Relaxed crystal structures

ZnSiSb2 (I-42d), relaxed in HSE06+D3:
{"group": "I-42d", "cell": {"a": 5.986, "c": 11.746}, "sites": [["Zn", "4a", 0, 0, 0], ["Si", "4b", 0, 0, 0.5], ["Sb", "8d", 0.2564, 0.25, 0.125]]}

ZnGeSb2 (I-42d), relaxed in HSE06+D3:
{"group": "I-42d", "cell": {"a": 6.043, "c": 11.952}, "sites": [["Zn", "4a", 0, 0, 0], ["Ge", "4b", 0, 0, 0.5], ["Sb", "8d", 0.248, 0.25, 0.125]]}

ZnSiAs2 (I-42d), relaxed in r2SCAN:
{"group": "I-42d", "cell": {"a": 5.606, "c": 10.926}, "sites": [["Zn", "4a", 0, 0, 0], ["Si", "4b", 0, 0, 0.5], ["As", "8d", 0.2628, 0.25, 0.125]]}

ZnSiBi2 (I-42d), relaxed in HSE06+D3:
{"group": "I-42d", "cell": {"a": 6.208, "c": 12.096}, "sites": [["Zn", "4a", 0, 0, 0], ["Si", "4b", 0, 0, 0.5], ["Bi", "8d", 0.2538, 0.25, 0.125]]}

CdSiSb2 (I-42d), relaxed in HSE06+D3:
{"group": "I-42d", "cell": {"a": 6.244, "c": 11.815}, "sites": [["Cd", "4a", 0, 0, 0], ["Si", "4b", 0, 0, 0.5], ["Sb", "8d", 0.2796, 0.25, 0.125]]}

CdSiAs2 (I-42d), relaxed in r2SCAN:
{"group": "I-42d", "cell": {"a": 5.918, "c": 10.937}, "sites": [["Cd", "4a", 0, 0, 0], ["Si", "4b", 0, 0, 0.5], ["As", "8d", 0.2905, 0.25, 0.125]]}
